Relaxed surfaces of CdGa2Se4 (I-4)

Miller indices refer to the conventional cell with roughly a = 5.7 Å, c = 10.7 Å. A slab's termination, or an adsorbate's site, needn't be the most stable one. Unless it was free, the lattice is the bulk crystal's, which may come from another functional.

A (100) slab (4 Cd, 8 Ga and 16 Se atoms), relaxed in r2SCAN+rVV10:
28
Lattice="5.7622 0 0 0 10.7549 0 0 0 26.1915" pbc="T T F"
Se 1.147 6.604 7.023
Se 4.35 9.49 7.316
Ga 0.027 7.995 8.486
Cd 2.59 5.868 8.935
Ga 3.217 10.317 9.125
Se 4.218 1.519 10.041
Se 1.469 9.202 10.165
Se 1.338 3.89 10.255
Se 4.472 6.925 10.327
Ga 5.739 5.346 11.623
Cd 0.014 0.064 11.659
Ga 2.866 2.702 11.689
Se 1.372 6.858 12.926
Se 4.461 3.899 13.058
Se 4.182 9.276 13.134
Se 1.509 1.481 13.265
Cd 2.867 5.441 14.532
Ga 0.015 8.08 14.502
Ga 2.904 10.724 14.568
Se 4.171 1.548 15.865
Se 1.543 9.267 15.936
Se 1.412 3.825 16.026
Se 4.426 6.896 16.151
Ga 5.426 4.939 17.066
Cd 0.291 0.491 17.257
Ga 2.855 2.617 17.706
Se 4.294 4.113 18.876
Se 1.734 1.227 19.168

A (211) slab (5 Cd, 10 Ga and 20 Se atoms), relaxed in r2SCAN+rVV10 with the first 13 atoms held:
35
Lattice="6.7468 0 0 -0.6352 10.5603 0 0 0 26.7813" pbc="T T F"
Se 3.777 9.526 11.24
Ga 5.199 5.206 11.576
Se 2.979 6.028 12.073
Cd 4.286 1.424 12.202
Se 1.78 2.218 12.468
Se 0.592 9.044 13.027
Ga 1.825 4.42 13.455
Se 6.237 4.958 13.746
Ga 0.913 0.638 14.082
Se 5.44 1.46 14.579
Cd 6.112 7.416 14.708
Se 3.605 8.21 14.974
Se 3.052 4.476 15.533
Se 4.403 0.863 7.522
Se 3.003 7.57 7.748
Se 1.617 3.819 8.075
Cd 0.013 1.734 8.485
Ga 3.435 2.624 8.745
Ga 2.938 9.509 8.963
Cd 1.936 6.17 9.622
Se 0.691 10.37 9.558
Se 6.093 6.732 9.956
Se 5.166 3.097 10.338
Ga 6.09 8.933 10.98
Ga 3.694 10.379 16.02
Se 1.981 0.414 16.222
Ga 2.749 6.628 16.614
Se 0.504 7.436 17.131
Cd 2.012 2.833 17.388
Se 6.193 3.515 17.443
Ga 5.771 5.751 17.901
Se 4.758 10.357 18.136
Ga 4.766 1.963 18.664
Se 3.799 6.574 18.742
Se 2.976 2.75 19.781

A (100) slab (6 Cd, 12 Ga and 24 Se atoms), relaxed in r2SCAN+rVV10 with the first 18 atoms held:
42
Lattice="5.7622 0 0 0 10.7549 0 0 0 31.9537" pbc="T T F"
Se 4.465 3.884 13.038
Se 1.383 6.871 12.952
Se 1.498 1.493 13.239
Se 4.178 9.262 13.153
Ga 2.881 0 14.536
Cd 2.881 5.377 14.536
Ga 0 8.066 14.536
Se 4.264 1.493 15.833
Se 1.584 9.262 15.919
Se 1.297 3.884 16.034
Se 4.379 6.871 16.12
Cd 0 0 17.417
Ga 2.881 2.689 17.417
Ga 0 5.377 17.417
Se 1.383 6.871 18.714
Se 4.465 3.884 18.8
Se 4.178 9.262 18.915
Se 1.498 1.493 19.001
Se 1.148 6.605 7.022
Se 4.349 9.486 7.307
Ga 0.025 7.995 8.485
Cd 2.597 5.879 8.934
Ga 3.215 10.313 9.116
Se 4.221 1.512 10.027
Se 1.335 3.906 10.247
Se 1.47 9.2 10.164
Se 4.475 6.934 10.334
Ga 5.756 5.366 11.635
Cd 5.754 0.04 11.659
Ga 2.867 2.708 11.662
Cd 2.889 5.417 20.295
Ga 0.014 8.085 20.291
Ga 2.888 10.744 20.319
Se 4.168 1.557 21.62
Se 1.546 9.283 21.707
Se 1.411 3.823 21.79
Se 4.422 6.889 21.927
Ga 5.428 4.935 22.838
Cd 0.284 0.501 23.02
Ga 2.856 2.617 23.469
Se 4.294 4.109 24.646
Se 1.733 1.227 24.931
